Relaxed surfaces of HfAlRu2 (Fm-3m)

Miller indices refer to the conventional cell with roughly a = 6.2 Å. A slab's termination, or an adsorbate's site, needn't be the most stable one. Unless it was free, the lattice is the bulk crystal's, which may come from another functional.

A (110) slab (7 Al, 7 Hf and 14 Ru atoms), relaxed in r2SCAN:
28
Lattice="4.405 0 0 0 6.2296 0 0 0 28.2149" pbc="T T F"
Hf 0 0 7.542
Ru 2.202 1.644 7.544
Ru 2.202 4.586 7.544
Al 0 3.115 7.577
Al 2.202 0 9.677
Ru 0 1.528 9.683
Hf 2.202 3.115 9.728
Ru 0 4.701 9.683
Hf 0 0 11.914
Ru 2.202 1.554 11.893
Al 0 3.115 11.923
Ru 2.202 4.676 11.893
Al 2.202 0 14.107
Ru 0 1.556 14.107
Hf 2.202 3.115 14.107
Ru 0 4.673 14.107
Hf 0 0 16.301
Ru 2.202 1.554 16.322
Al 0 3.115 16.292
Ru 2.202 4.676 16.322
Al 2.202 0 18.538
Ru 0 1.528 18.532
Hf 2.202 3.115 18.487
Ru 0 4.701 18.532
Al 0 3.115 20.638
Hf 0 0 20.673
Ru 2.202 1.644 20.671
Ru 2.202 4.586 20.671

A (331) slab (16 Al, 16 Hf and 32 Ru atoms), relaxed in r2SCAN with the first 22 atoms held:
64
Lattice="8.8099 0 0 2.2025 9.6004 0 0 0 26.4333" pbc="T T F"
Al 4.405 4.042 11.43
Al 8.81 4.042 11.43
Ru 2.202 2.526 11.787
Ru 6.607 2.526 11.787
Hf 4.405 1.011 12.145
Hf 8.81 1.011 12.145
Ru 4.405 9.095 12.502
Ru 8.81 9.095 12.502
Al 2.202 7.579 12.859
Al 6.607 7.579 12.859
Ru 4.405 6.063 13.217
Ru 8.81 6.063 13.217
Hf 2.202 4.548 13.574
Hf 6.607 4.548 13.574
Ru 4.405 3.032 13.931
Ru 8.81 3.032 13.931
Al 2.202 1.516 14.289
Al 6.607 1.516 14.289
Ru 0 0 14.646
Ru 4.405 0 14.646
Hf 4.405 8.085 15.003
Hf 8.81 8.085 15.003
Ru 2.208 1.353 7.668
Hf 2.233 9.569 7.998
Hf 6.58 9.56 7.992
Ru 4.403 8.025 8.299
Ru 8.811 8.006 8.316
Al 6.604 6.547 8.649
Al 2.206 6.547 8.652
Ru 4.415 5.137 8.956
Ru 8.799 5.124 8.957
Hf 2.206 3.538 9.297
Hf 6.6 3.514 9.307
Ru 4.4 1.995 9.638
Ru 8.815 2.004 9.643
Al 6.607 0.483 10.048
Al 2.203 0.459 10.054
Ru 2.193 8.602 10.346
Ru 6.618 8.599 10.345
Hf 4.405 7.05 10.751
Hf 8.81 7.053 10.752
Ru 2.202 5.529 11.078
Ru 6.607 5.514 11.066
Ru 2.202 6.553 15.382
Ru 6.607 6.553 15.377
Al 4.403 5.053 15.735
Al 8.81 5.078 15.73
Ru 2.211 3.572 16.061
Ru 6.597 3.575 16.061
Hf 8.811 2.046 16.353
Hf 4.405 1.97 16.455
Ru 2.172 0.446 16.885
Ru 6.647 0.444 16.901
Al 2.205 8.579 17.111
Al 6.609 8.61 17.073
Ru 4.415 7.172 17.442
Ru 8.794 7.162 17.45
Hf 2.192 5.576 17.801
Hf 6.612 5.576 17.809
Ru 4.402 3.967 18.158
Ru 8.807 3.977 18.155
Al 2.143 2.532 18.401
Al 6.646 2.555 18.409
Ru 8.775 1.074 18.657

A (111) slab (8 Al, 8 Hf and 16 Ru atoms), relaxed in r2SCAN with the first 14 atoms held:
32
Lattice="4.405 0 0 0 7.6296 0 0 0 29.3866" pbc="T T F"
Hf 0 2.543 11.996
Hf 2.202 6.358 11.996
Ru 2.202 1.272 12.895
Ru 0 5.086 12.895
Al 0 0 13.794
Al 2.202 3.815 13.794
Ru 0 2.543 14.693
Ru 2.202 6.358 14.693
Hf 2.202 1.272 15.592
Hf 0 5.086 15.592
Ru 0 0 16.492
Ru 2.202 3.815 16.492
Al 0 2.543 17.391
Al 2.202 6.358 17.391
Ru 0 5.115 7.711
Hf 2.202 3.823 8.459
Hf 0 7.623 8.464
Ru 0 2.546 9.309
Ru 2.202 6.368 9.273
Al 2.202 1.259 10.243
Al 0 5.106 10.242
Ru 0 0.011 11.015
Ru 2.202 3.803 11.039
Ru 2.202 1.256 18.279
Ru 0 5.109 18.267
Hf 2.202 3.808 19.097
Hf 0 0.015 19.23
Ru 0 2.569 20.149
Ru 2.202 6.306 20.2
Al 2.202 1.356 20.801
Al 0 5.029 20.88
Ru 2.202 3.901 21.6

A (210) slab (16 Al, 16 Hf and 32 Ru atoms), relaxed in r2SCAN:
64
Lattice="6.2296 0 0 0 13.9297 0 0 0 26.1438" pbc="T T F"
Hf 0 13.768 7.635
Al 3.115 13.772 7.685
Ru 1.611 11.834 8.279
Ru 4.619 11.834 8.279
Ru 1.778 5.125 8.44
Ru 4.452 5.125 8.44
Hf 3.115 2.839 8.881
Al 0 2.933 8.949
Hf 0 9.653 8.91
Al 3.115 9.749 8.918
Ru 1.545 0.746 9.492
Ru 4.684 0.746 9.492
Ru 1.731 7.572 9.518
Ru 4.498 7.572 9.518
Hf 0 5.599 10.331
Al 0 12.511 10.294
Hf 3.115 12.516 10.338
Al 3.115 5.526 10.496
Ru 1.531 10.399 10.945
Ru 4.699 10.399 10.945
Ru 1.57 3.483 10.959
Ru 4.659 3.483 10.959
Al 0 8.334 11.649
Hf 0 1.4 11.67
Al 3.115 1.391 11.697
Hf 3.115 8.356 11.666
Ru 1.543 6.275 12.408
Ru 4.687 6.275 12.408
Ru 1.556 13.238 12.376
Ru 4.673 13.238 12.376
Hf 0 11.152 13.035
Al 0 4.175 13.081
Hf 3.115 4.171 13.109
Al 3.115 11.148 13.062
Ru 1.572 9.047 13.736
Ru 4.657 9.047 13.736
Ru 1.558 2.085 13.768
Ru 4.671 2.085 13.768
Al 0 0.002 14.447
Hf 0 6.967 14.478
Al 3.115 6.988 14.495
Hf 3.115 13.923 14.474
Ru 1.584 4.924 15.199
Ru 4.646 4.924 15.199
Ru 1.545 11.84 15.185
Ru 4.685 11.84 15.185
Al 0 9.797 15.647
Hf 0 2.806 15.806
Al 3.115 2.812 15.85
Hf 3.115 9.724 15.813
Ru 1.383 7.751 16.626
Ru 4.846 7.751 16.626
Ru 1.569 0.647 16.652
Ru 4.66 0.647 16.652
Al 0 5.574 17.226
Hf 3.115 5.67 17.234
Al 3.115 12.39 17.195
Hf 0 12.483 17.263
Ru 1.337 10.197 17.703
Ru 4.892 10.197 17.703
Ru 1.504 3.489 17.865
Ru 4.725 3.489 17.865
Al 0 1.551 18.458
Hf 3.115 1.555 18.509
